Relaxed structures from a DFT study of HN(CH3)2 adsorbed on Si-terminated TiSi(210) (axes b < c < a)

They can include metastable forms and reference structures, such as a clean host or a free molecule. Learned potentials proposed many of the starting structures, and made any amorphous part.

A slab (C2H7NSi32Ti32), relaxed in rev-vdW-DF2 with the first 36 atoms held:
74
Lattice="10.9641 0 0 -4.5495 8.8918 0 0 0 25" pbc="T T F"
Si -0.157 1.901 6
Si 4.657 3.206 6
Si -2.432 6.347 6
Si 2.382 7.652 6
Ti 2.087 3.151 6.142
Ti 6.984 4.295 6.142
Ti -0.188 7.597 6.142
Ti 4.709 8.741 6.142
Ti 1.447 0.019 6.636
Ti 6.344 1.162 6.636
Ti -0.828 4.465 6.636
Ti 4.069 5.608 6.636
Si 3.774 1.107 6.778
Si 8.588 2.413 6.778
Si 1.499 5.553 6.778
Si 6.313 6.859 6.778
Si 8.401 0.67 8.426
Si 2.251 1.975 8.426
Si 6.126 5.116 8.426
Si -0.024 6.421 8.426
Ti -0.319 1.92 8.568
Ti 4.578 3.064 8.568
Ti -2.594 6.366 8.568
Ti 2.303 7.51 8.568
Ti 7.73 3.234 9.062
Ti 1.663 4.377 9.062
Ti 5.455 7.68 9.062
Ti -0.612 8.823 9.062
Si 6.182 1.181 9.204
Si -0.907 4.322 9.204
Si 3.907 5.627 9.204
Si -3.182 8.768 9.204
Si -0.155 0.744 10.852
Si 3.72 3.885 10.852
Si -2.43 5.19 10.852
Si 1.445 8.331 10.852
Ti 8.229 0.698 11.026
Ti 2.172 1.822 11.036
Ti 5.958 5.139 11.048
Ti -0.102 6.27 11.038
Ti 5.325 1.999 11.508
Ti -0.746 3.141 11.506
Ti 3.043 6.451 11.514
Ti -3.027 7.587 11.512
Si 1.52 4.349 11.62
Si 5.346 7.586 11.624
Si -0.758 8.79 11.62
Si 7.63 3.124 11.672
Ti -0.207 0.637 13.345
Ti 1.303 8.366 13.346
Ti 3.589 3.932 13.351
Ti -2.491 5.089 13.353
Si 1.316 2.735 13.518
Si 6.176 3.922 13.526
Si -0.971 7.174 13.529
Si 3.894 8.38 13.484
Ti 2.923 0.824 13.757
Ti 0.673 5.286 13.759
Ti 5.591 6.356 13.762
Ti 7.874 1.913 13.954
Si 5.192 1.845 14.157
Si -0.912 3.217 14.163
Si 2.965 6.302 14.197
Si -3.216 7.632 14.197
N 7.837 1.669 16.229
H 7.009 1.061 16.281
H 4.571 8.882 16.373
H 6.617 3.371 16.554
H 9.877 1.558 16.756
H 8.36 3.62 16.838
C 8.964 0.957 16.87
C 7.526 2.915 16.965
H 8.766 0.795 17.944
H 7.384 2.711 18.041

A slab (C2H7NSi32Ti32), relaxed in rev-vdW-DF2 with the first 36 atoms held:
74
Lattice="10.9641 0 0 -4.5495 8.8918 0 0 0 25" pbc="T T F"
Si -0.157 1.901 6
Si 4.657 3.206 6
Si -2.432 6.347 6
Si 2.382 7.652 6
Ti 2.087 3.151 6.142
Ti 6.984 4.295 6.142
Ti -0.188 7.597 6.142
Ti 4.709 8.741 6.142
Ti 1.447 0.019 6.636
Ti 6.344 1.162 6.636
Ti -0.828 4.465 6.636
Ti 4.069 5.608 6.636
Si 3.774 1.107 6.778
Si 8.588 2.413 6.778
Si 1.499 5.553 6.778
Si 6.313 6.859 6.778
Si 8.401 0.67 8.426
Si 2.251 1.975 8.426
Si 6.126 5.116 8.426
Si -0.024 6.421 8.426
Ti -0.319 1.92 8.568
Ti 4.578 3.064 8.568
Ti -2.594 6.366 8.568
Ti 2.303 7.51 8.568
Ti 7.73 3.234 9.062
Ti 1.663 4.377 9.062
Ti 5.455 7.68 9.062
Ti -0.612 8.823 9.062
Si 6.182 1.181 9.204
Si -0.907 4.322 9.204
Si 3.907 5.627 9.204
Si -3.182 8.768 9.204
Si -0.155 0.744 10.852
Si 3.72 3.885 10.852
Si -2.43 5.19 10.852
Si 1.445 8.331 10.852
Ti 8.228 0.699 11.028
Ti 2.173 1.823 11.035
Ti 5.958 5.14 11.048
Ti -0.102 6.27 11.037
Ti 5.324 2 11.507
Ti -0.747 3.139 11.507
Ti 3.043 6.45 11.509
Ti -3.027 7.587 11.512
Si 1.52 4.349 11.619
Si 5.345 7.588 11.626
Si -0.758 8.79 11.62
Si 7.628 3.125 11.674
Ti -0.207 0.638 13.348
Ti 3.589 3.93 13.349
Ti 1.305 8.367 13.345
Ti -2.492 5.091 13.353
Si 1.316 2.735 13.516
Si 6.174 3.926 13.524
Si -0.97 7.175 13.529
Si 3.896 8.383 13.491
Ti 2.926 0.826 13.756
Ti 0.673 5.285 13.758
Ti 5.592 6.359 13.767
Ti 7.858 1.911 13.96
Si 5.196 1.846 14.159
Si -0.911 3.218 14.158
Si 2.965 6.298 14.186
Si -3.214 7.635 14.198
N 7.921 1.767 16.25
H 8.945 1.763 16.342
H 3.327 8.55 16.446
H 7.883 3.868 16.518
H 6.321 0.477 16.727
H 6.328 3.038 16.795
C 7.405 0.54 16.895
C 7.415 2.971 16.945
H 7.605 0.556 17.981
H 7.63 2.92 18.026
